Relaxed surfaces of CuCd2GaS4 (Cm)

Miller indices refer to the conventional cell with roughly a = 14.8 Å, b = 4.0 Å, c = 6.9 Å, beta = 116.9°. A slab's termination, or an adsorbate's site, needn't be the most stable one. Unless it was free, the lattice is the bulk crystal's, which may come from another functional.

A (010) slab (12 Cd, 6 Cu, 6 Ga and 24 S atoms), relaxed in r2SCAN:
48
Lattice="6.8039 0 0 0.2219 13.1118 0 0 0 24.1863" pbc="T T F"
S 0.309 10.788 6.696
S 6.778 4.375 6.962
S 4.423 7.375 7.137
Cd 5.008 9.81 7.332
S 4.518 0.551 7.351
Cd 4.816 2.945 7.547
Cu 6.777 12.711 7.767
Ga 6.212 6.326 7.874
Cd 1.102 9.861 8.846
Cd 1.165 3.271 8.954
Ga 3.257 0.009 9.14
S 3.432 4.28 9.098
Cu 3.817 6.526 9.148
S 3.471 10.789 9.087
S 1.08 0.743 9.167
S 1 7.214 9.256
S 6.918 10.781 10.969
Cu 6.957 13.078 11.041
S 4.441 0.645 11.127
S 6.76 4.23 11.059
Cd 4.66 9.771 11.116
Cd 4.379 3.24 11.181
Ga 6.698 6.537 11.218
S 4.523 7.241 11.204
S 1.01 0.685 12.982
Cd 1.088 9.796 13.006
Ga 3.407 13.093 12.968
Cd 1.147 3.215 13.07
Cu 3.444 6.522 13.145
S 1.15 7.201 13.059
S 3.469 10.786 13.127
S 3.405 4.225 13.217
S 4.291 0.658 14.93
Ga 6.77 6.565 15.046
S 4.593 7.299 15.019
Cu 0.526 13.082 15.038
S 6.762 4.233 15.1
S 6.945 10.836 15.088
Cd 4.678 9.827 15.233
Cd 4.393 3.306 15.34
Ga 2.92 12.881 16.313
Cu 3.264 6.155 16.419
Cd 1.525 9.501 16.64
S 1.227 7.107 16.835
Cd 1.495 3.255 16.855
S 0.911 0.819 17.049
S 3.487 10.931 17.224
S 3.6 4.232 17.491

A (001) slab (6 Cd, 3 Cu, 3 Ga and 12 S atoms), relaxed in r2SCAN with the first 12 atoms held:
24
Lattice="3.9225 0 0 1.9613 7.3356 0 0 0 31.9443" pbc="T T F"
S 3.923 1.459 11.442
S 3.923 5.069 12.194
Cd 1.961 6.506 12.593
Cu 3.923 3.037 13.271
S 1.961 2.897 14.527
S 1.961 6.604 15.149
Cd 1.961 0.738 15.821
Ga 1.961 4.531 16.122
S 3.923 4.511 17.523
S 1.961 0.785 18.275
Cd 3.923 2.223 18.674
Cu 3.923 6.09 19.351
Cu 1.961 7.254 7.987
S 3.923 7.066 8.668
S 1.961 3.384 8.775
Cd 3.923 4.643 9.761
Ga 1.961 1.578 10.09
S 1.961 5.889 20.579
S 3.923 2.434 21.21
Ga 3.923 0.29 22.043
Cd 1.961 3.794 22.115
S 1.961 0.335 23.366
Cd 3.923 5.427 24.383
S 1.961 4.003 24.619

A (11-1) slab (6 Cd, 3 Cu, 3 Ga and 12 S atoms), relaxed in r2SCAN with the first 8 atoms held:
24
Lattice="7.5932 0 0 -3.6312 6.781 0 0 0 22.3719" pbc="T T F"
S 1.67 1.389 10.608
Cd -1.817 3.537 10.588
S 3.566 4.83 10.609
Cd 0.124 6.764 10.681
Ga 0.091 0.146 11.692
S 5.682 1.256 11.742
Cu 2.041 3.371 11.784
S 0.079 4.568 11.778
S -3.158 6.588 7.232
S 2.447 3.247 7.299
Cd 4.491 2.034 7.649
Cd -1.179 5.265 7.596
S 0.962 6.395 8.243
S -0.932 2.941 8.27
Ga 2.99 5.21 8.308
Cu 1.053 1.739 8.409
S 2.935 3.178 13.929
S -2.869 6.54 13.88
Cd -0.49 5.241 14.155
Cd 5.011 1.63 14.279
Ga 1.052 2.044 14.324
Cu 2.807 5.357 14.547
S -0.671 2.949 15.309
S 1.137 6.369 15.585

A (11-2) slab (10 Cd, 5 Cu, 5 Ga and 20 S atoms), relaxed in r2SCAN with the first 14 atoms held:
40
Lattice="7.5932 0 0 -2.618 9.1151 0 0 0 26.9198" pbc="T T F"
Ga 4.053 8.923 11.187
Cd 5.776 5.365 11.427
S 0.079 6.766 12.146
S 1.67 3.38 12.246
Cu 2.041 5.657 12.598
Cd 3.755 2.102 12.838
S 5.682 3.679 13.348
S 7.197 0.281 13.492
Ga 0.091 2.631 13.715
Cd -0.804 8.188 13.955
S 3.71 0.474 14.674
S 2.684 6.203 14.774
Cu 3.054 8.48 15.126
Cd 4.769 4.925 15.366
S 4.515 6.737 7.156
Cd -0.874 5.927 7.989
S 1.15 7.343 8.026
Cu 5.121 8.383 8.362
S 2.459 3.855 8.469
Ga 2.927 6.068 8.693
Cd 4.52 2.869 9.217
S -0.921 3.969 9.482
S 0.734 0.661 9.866
Cu 1.076 3.015 10.08
Cd 0.224 8.292 10.188
S 4.676 0.877 10.75
S 3.554 6.607 10.994
S 0.787 3.065 15.915
S -0.97 6.573 16
Ga 1.036 5.439 16.15
Cd 3.046 1.622 16.801
Cu 6.609 2.156 16.945
S 3.92 9.067 17.107
S 4.785 3.376 17.383
Cd -1.565 7.963 18.24
S 1.562 5.796 18.323
Ga 2.458 7.981 18.534
Cd 3.977 5.126 18.842
S 3.152 0.124 18.858
S 4.224 7.27 19.988
